Crystal record: Al3SbS4Se2 (Cm)

Al3SbS4Se2 was modelled from In2S2Se (I41md; itself a constructed crystal) by replacing 75% of the In by Al in an ordered pattern, then replacing In by Sb.

How was it computed?
Structure relaxed by HSE06 in our DFT code. Relaxed separately: r2SCAN (our DFT code) and the machine-learned potential SevenNet-0.

Computing times, on virtual CPUs of a shared AMD EPYC server
Method | k-points | One run
HSE06 (our DFT code) | 3×3×3 | 81 s on 1 CPU
r2SCAN (our DFT code) | 5×5×5 | 1.7 min on 1 CPU
LAK (VASP) | 5×5×5 | not given
RS-DDH (our DFT code) | 3×3×3 | 74 s on 1 CPU
SevenNet-0 | n/a | under 1 s on 1 CPU
One run is the wall time to compute the 10-atom cell from scratch, at fixed geometry with those k-points, plus any analysis of its bands, orbitals and charges, which differs between methods. One run of RS-DDH (our DFT code) leaves out the run for its permittivity. Semilocal runs correct the energies, forces and stresses of HSE06 (our DFT code) for a coarse k-mesh, and a single run's time leaves them out.

An atom moved by 1.0 Å as the cell relaxed, so its bonds may not be those that it was built with. Spin-orbit coupling is left out of the properties listed below, though the crystal holds Sb. The formation energy's elemental references include the S8 molecule.

What does the calculation predict?
Band gap (eV): HSE06 gives 2.83, r2SCAN gives 2.23
Formation energy (eV/atom): HSE06 gives −0.860, r2SCAN gives −0.888, SevenNet-0 gives −0.787
Volume per atom (Å³): HSE06 gives 26.56, r2SCAN gives 26.33, SevenNet-0 gives 26.54
Bulk modulus (GPa): SevenNet-0 gives 20
Harmonic-mean electron mass (m_e): r2SCAN gives 1.367

In HSE06 the gap is indirect. LDA in the program GPAW disagrees on the volume per atom, giving 24.39 Å³.

What is known of its stability?
At 0 K, HSE06 finds no imaginary vibration at the zone centre.

Where are the atoms?
The crystal is monoclinic, Cm (No. 8), with a = 12.058 Å, b = 6.885 Å, c = 7.911 Å, β = 126.0°. Its sites are S 4b (0.2598, 0.250, 0.773), 2a (0.0407, 0, 0.300), 2a (0.0253, 0, 0.871); Se 2a (0.4446, 0, 0.261), 2a (0.5978, 0, 0.999); Al 4b (0.4920, 0.258, 0.067), 2a (0.2298, 0, 0.937); Sb 2a (0.3198, 0, 0.614).